Relaxed structures: amorphous Zr66Ti19Hf15 oxide

A learned potential made each cell by melting and quenching, and DFT then relaxed it at 0 K.

A cell of the glass, with its volume free (Hf5O68Ti7Zr22), relaxed in r2SCAN+rVV10:
102
Lattice="10.6604 0 0 0 10.6604 0 0 0 10.6604" pbc="T T T"
O 5.992 3.784 0.059
Zr 5.644 9.252 0.104
O 1.658 9.651 0.078
Zr 1.052 2.934 0.333
Ti 5.599 1.883 0.443
O 6.908 7.564 0.43
O 0.059 5.295 0.539
O 2.044 7.035 0.738
O 10.018 0.111 0.787
O 4.675 0.28 0.837
O 7.543 1.932 0.765
Ti 0.074 7.221 0.752
O 8.108 4.725 1.111
O 1.862 1.284 1.185
O 2.442 4.234 1.182
O 10.038 2.857 1.445
O 4.344 8.419 1.389
O 7.232 9.918 1.453
O 4.665 5.376 1.564
Ti 0.962 10.382 1.857
Zr 8.543 0.735 1.997
Hf 6.393 4.316 2.115
O 9.371 6.774 2.108
O 0.487 8.538 2.124
O 5.334 2.514 2.175
Zr 2.805 5.975 2.321
Zr 7.489 7.906 2.346
Hf 9.662 4.616 2.507
Hf 3.867 9.366 3.13
O 0.95 5.562 3.183
O 6.763 6.143 3.243
O 2.204 10.489 3.216
O 10.382 0.455 3.288
O 8.017 3.456 3.28
O 2.558 7.784 3.51
O 8.861 8.863 3.549
O 5.949 8.733 3.635
O 2.417 2.696 3.728
Zr 10.588 7.512 3.83
O 4.81 0.505 3.892
O 7.766 0.699 4
Zr 4.294 2.439 4.029
O 5.671 3.954 4.117
O 3.938 5.775 4.116
O 10.325 3.244 4.162
O 9.471 5.867 4.4
Hf 1.059 1.546 4.623
Ti 5.736 5.688 4.723
Ti 9.282 10.16 4.903
Zr 6.141 10.169 5.045
Hf 8.472 2.558 5.051
O 3.878 9.142 5.255
Zr 3.121 7.148 5.43
Zr 0.185 4.796 5.502
O 10.523 8.941 5.489
O 1.041 6.823 5.555
O 9.83 1.122 5.68
O 2.106 0.48 5.914
O 5.191 7.024 5.941
O 4.267 2.648 6.081
O 7.885 9.734 6.067
O 1.201 3.071 6.168
O 8.982 4.094 6.292
O 6.346 4.891 6.389
O 7.171 1.712 6.466
O 3.119 5.228 6.625
O 5.374 10.607 6.895
Zr 3.311 10.096 7.057
O 8.828 6.911 7.28
Zr 0.055 7.735 7.276
Zr 2.699 3.349 7.417
O 0.31 5.489 7.441
Ti 7.851 5.117 7.477
O 3.165 7.8 7.463
Zr 5.608 2.323 7.647
Zr 4.775 6.037 7.722
Zr 7.631 0 7.963
O 3.485 1.365 8.148
O 9.325 9.182 8.195
O 1.345 9.37 8.165
O 7.326 3.547 8.4
O 4.585 4.027 8.403
O 6.609 6.327 8.499
O 8.956 0.965 9.039
O 6.788 9.129 9
O 6.157 1.152 9.246
Ti 0.156 5.099 9.218
Zr 8.103 7.574 9.233
O 1.977 4.151 9.271
O 8.871 5.432 9.267
O 0.667 7.076 9.278
O 3.953 9.547 9.337
O 1.154 1.343 9.433
O 10.225 3.359 9.488
Zr 10.529 10.387 9.469
O 3.946 6.42 9.572
Zr 2.553 7.988 9.601
Zr 2.987 0.619 10.105
Zr 8.315 3.453 10.172
O 3.872 2.432 10.464
Zr 3.992 4.5 10.468
O 9.541 8.292 10.568

A cell of the glass, with its volume free (Hf5O66Ti6Zr22), relaxed in r2SCAN+rVV10:
99
Lattice="10.5177 0 0 0 10.5177 0 0 0 10.5177" pbc="T T T"
O 9.89 0.826 0.093
O 1.187 8.371 0.052
Zr 6.763 3.145 0.179
O 9.08 8.651 0.241
Zr 7.939 10.508 0.467
O 4.18 8.403 0.624
Zr 8.103 6.77 0.746
Zr 1.166 1.308 0.83
Hf 2.883 4.144 0.876
O 9.809 5.631 1.018
O 5.054 3.894 1.296
O 3.318 6.072 1.397
O 6.855 1.49 1.469
O 7.449 4.616 1.553
O 6.301 6.767 1.677
Zr 0.145 8.668 1.745
O 4.515 0.09 1.858
O 2.618 2.365 1.928
O 1.551 10.152 1.967
Zr 9.419 3.988 2.203
O 6.94 9.513 2.193
O 0.065 2.321 2.374
O 1.154 4.555 2.523
Ti 5.728 5.072 2.519
Zr 5.113 8.298 2.505
O 8.939 7.559 2.599
O 9.432 10.222 2.565
O 0.875 7.315 3.024
O 3.18 8.288 3.147
Hf 2.632 6.27 3.338
Zr 3.048 10.383 3.448
Zr 6.096 0.817 3.454
O 8.369 2.324 3.454
Ti 1.84 3.078 3.514
O 3.438 4.256 3.48
Ti 9.758 1.115 3.696
O 4.731 6.42 3.681
Ti 7.969 8.812 3.686
O 9.004 5.001 3.895
O 1.34 1.212 3.978
O 4.216 1.631 3.968
O 6.225 4.123 3.974
O 5.05 9.75 4.069
O 6.7 7.711 4.279
Zr 10.077 6.621 4.468
O 7.647 10.445 4.595
O 1.495 5.738 4.988
Zr 4.546 3.28 5.119
O 9.256 8.411 5.056
O 2.334 9.782 5.225
O 10.28 3.13 5.298
Zr 8.106 3.338 5.321
O 2.353 2.989 5.425
O 9.919 0.513 5.45
O 6.313 2.089 5.458
Ti 5.466 6.835 5.511
Zr 1.317 0.958 6.04
O 4.741 5.189 6.103
O 4.296 7.917 6.229
O 10.027 6.012 6.409
Zr 0.91 4.354 6.519
O 7.569 4.765 6.475
Zr 8.575 9.9 6.573
O 6.672 7.091 6.935
O 8.274 2.061 7.097
Zr 2.809 9.062 7.107
O 3.043 0.64 7.236
O 4.547 2.771 7.182
O 0.835 9.671 7.258
O 6.612 10.098 7.334
O 8.85 8.157 7.632
Zr 6.283 1.611 7.678
O 0.897 2.085 7.744
O 2.521 4.289 7.711
Zr 8.427 6.095 7.704
Zr 4.616 4.741 8.134
O 9.952 4.167 8.218
O 1.867 7.631 8.269
O 9.345 10.486 8.381
Hf 2.872 2.227 8.517
Zr 5.948 8.221 8.49
O 4.084 9.121 8.748
Zr 9.512 2.067 8.824
Zr 10.494 8.586 8.799
O 6.37 3.889 8.851
O 4.521 6.572 8.959
O 9.902 6.499 9.218
O 4.992 1.401 9.28
O 7.23 6.812 9.445
O 7.543 1.531 9.511
O 3.801 3.653 9.713
Ti 0.04 4.881 9.902
O 2.568 0.736 9.989
O 6.409 9.554 10.031
Hf 2.894 7.261 10.066
O 1.747 5.524 10.16
O 1.197 3.105 10.257
Hf 4.407 10.365 10.405
O 9.021 3.418 10.508

A cell of the glass, with its volume free (Hf5O68Ti7Zr22), relaxed in r2SCAN+rVV10:
102
Lattice="10.6212 0 0 0 10.6212 0 0 0 10.6212" pbc="T T T"
O 2.884 7.43 0.032
O 7.945 8.773 0.168
O 9.286 0.175 0.3
O 1.32 5.188 0.375
Zr 9.841 5.139 0.697
O 6.394 0.384 0.805
Hf 10.063 8.868 0.806
O 3.896 2.266 0.942
O 3.578 4.97 0.945
O 1.154 10.195 0.951
Zr 10.366 1.58 1.24
Ti 5.257 5.839 1.379
O 6.417 7.246 1.366
Zr 3.415 0.18 1.668
Zr 2.173 6.707 1.653
Hf 2.42 3.49 1.774
Hf 6.146 2.199 1.895
O 8.245 2.274 1.881
O 0.245 3.523 1.987
O 4.624 9.184 1.971
Zr 6.72 9.266 1.985
O 6.228 4.527 2.199
O 0.474 7.642 2.262
O 1.861 1.572 2.424
O 8.775 8.75 2.491
O 9.173 5.419 2.583
O 4.024 6.621 2.815
O 4.799 1.058 3.002
O 1.811 5.105 3.057
O 10.069 0.972 3.201
O 2.607 9.657 3.323
O 7.326 0.183 3.355
O 3.751 3.505 3.379
Ti 8.402 1.656 3.731
Ti 0.039 4.519 3.662
O 6.641 2.705 3.902
Hf 9.702 7.776 3.94
Zr 7.421 4.89 3.981
Zr 4.063 8.429 3.961
O 6.081 8.766 3.984
Zr 1.264 0.38 4.075
O 9.101 3.526 4.359
O 7.866 6.798 4.421
Zr 3.364 5.162 4.569
O 0.199 9.374 4.63
Zr 4.686 2.151 4.759
O 10.39 5.98 4.788
O 2.62 7.022 4.962
O 2.92 1.247 5.138
O 5.338 5.342 5.061
O 0.912 3.737 5.17
Ti 7.018 9.829 5.209
O 8.337 0.855 5.489
O 8.649 8.771 5.575
O 0.52 1.079 5.835
O 5.752 0.393 5.942
O 3.819 8.997 5.914
O 7.772 4.9 6.044
O 3.448 3.743 6.054
O 5.741 2.851 6.356
Zr 9.844 4.364 6.371
O 6.353 8.596 6.525
Zr 9.909 10.201 6.546
Zr 1.972 2.389 6.628
Hf 7.814 6.991 6.594
Zr 2.385 7.743 6.916
O 0.411 8.498 7.066
Zr 7.267 1.781 7.205
O 9.114 2.697 7.222
Zr 5.306 4.734 7.175
O 9.627 6.05 7.383
O 3.762 6.264 7.53
Zr 4.939 9.71 7.554
O 8.135 10.475 7.692
O 0.681 3.511 7.865
O 6.447 6.309 7.876
O 2.914 1.394 8.115
O 0.15 0.645 8.222
O 2.97 9.215 8.235
O 6.831 3.729 8.269
O 1.422 6.542 8.446
O 8.47 7.885 8.392
O 5.774 0.889 8.565
Ti 10.356 7.425 8.594
Ti 10.229 2.307 8.823
O 3.985 3.908 8.786
O 8.173 1.792 9.241
O 5.957 8.95 9.17
Zr 4.337 2.036 9.54
Zr 3.085 5.748 9.498
O 0.261 9.006 9.519
Zr 1.697 10.48 9.457
Zr 7.504 10.446 9.686
Ti 7.577 3.537 9.849
Zr 6.919 7.18 9.761
O 5.2 6.05 10.116
O 1.03 1.873 10.223
O 3.556 0.166 10.278
O 9.59 3.368 10.315
O 7.95 5.31 10.369
O 9.982 6.982 10.481
O 6.062 2.95 10.616

A cell of the glass, with its volume free (Hf5O66Ti6Zr22), relaxed in r2SCAN+rVV10:
99
Lattice="10.7086 0 0 0 10.7086 0 0 0 10.7086" pbc="T T T"
Zr 2.766 8.88 0.043
O 4.027 5.601 0.224
O 6.415 3.029 0.337
O 1.766 7.144 0.311
O 10.002 1.604 0.52
O 7.257 8.073 0.577
O 9.85 9.234 0.605
O 3.637 0.004 0.733
O 7.481 0.336 0.744
O 8.803 4.473 0.692
O 3.645 2.953 0.766
Ti 10.7 7.579 1.216
O 6.542 5.768 1.329
O 4.249 8.345 1.374
Zr 0.152 0.111 1.59
Zr 7.255 3.979 1.874
O 1.39 9.051 1.925
O 1.51 1.557 2.043
Hf 4.733 6.498 1.955
O 9.228 6.929 2.097
O 5.503 1.315 2.513
Zr 4.39 10.213 2.562
Zr 3.987 2.728 2.652
Zr 7.398 0.54 2.8
O 8.14 2.509 2.934
O 9.3 10.602 2.936
O 3.254 5.872 3.034
O 5.443 4.069 3.075
O 0.816 6.773 3.208
O 6.207 9.619 3.354
O 3.365 0.927 3.75
O 2.33 3.375 3.682
Ti 1.523 1.644 3.876
O 7.964 5.107 3.883
O 5.734 6.891 3.917
O 3.657 8.907 4.002
O 0.926 10.553 4.011
Hf 9.638 6.547 4.116
Zr 1.547 8.547 4.089
O 10.533 4.718 4.353
Zr 1.961 5.241 4.438
O 10.207 8.547 4.51
O 10.448 2.02 4.644
Zr 8.908 3.39 4.64
O 7.805 0.869 4.902
Zr 5.963 5.101 4.877
Hf 9.73 10.512 5.017
Zr 5.365 8.516 5.12
O 4.025 4.854 5.413
O 1.719 6.982 5.592
O 6.965 3.334 5.687
O 5.252 10.523 5.712
O 2.045 1.796 5.799
Ti 6.345 1.396 6.026
O 2.177 9.391 6.123
O 4.595 2.129 6.236
O 9.368 6.547 6.179
Zr 3.312 0.387 6.307
O 8.681 9.501 6.399
O 1.701 4.175 6.492
O 4.079 7.563 6.484
O 10.621 0.555 6.725
O 9.293 3.515 6.669
O 6.424 5.783 6.726
Zr 0.393 2.61 6.789
O 6.303 8.434 7.021
Zr 3.625 3.747 7.051
Ti 2.284 7.833 7.173
O 7 0.824 7.538
Hf 7.57 4.277 7.737
Ti 7.619 9.491 7.806
Zr 9.978 6.976 7.99
O 1.303 6.385 8.149
O 0.572 8.73 8.066
O 2.751 0.572 8.195
O 5.76 3.448 8.161
Zr 5.284 6.999 8.161
O 3.966 5.461 8.258
Zr 0.145 10.621 8.632
O 0.412 2.133 8.752
O 9.027 5.29 8.774
O 8.32 8.022 8.869
O 3.493 8.075 8.969
O 8.204 2.781 9.084
O 3.036 3.414 9.08
O 8.934 10.554 9.061
O 6.481 5.681 9.349
O 6.54 9.918 9.407
Zr 6.797 1.317 9.642
O 4.846 1.563 9.622
Zr 2.19 5.542 9.78
Zr 4.949 3.982 9.961
Zr 2.913 1.477 10.079
Hf 9.918 3.224 10.168
O 1.398 10.544 10.337
O 0.842 4.336 10.432
O 10.092 6.874 10.365
Zr 8.102 6.324 10.624
Ti 8.044 9.456 10.581
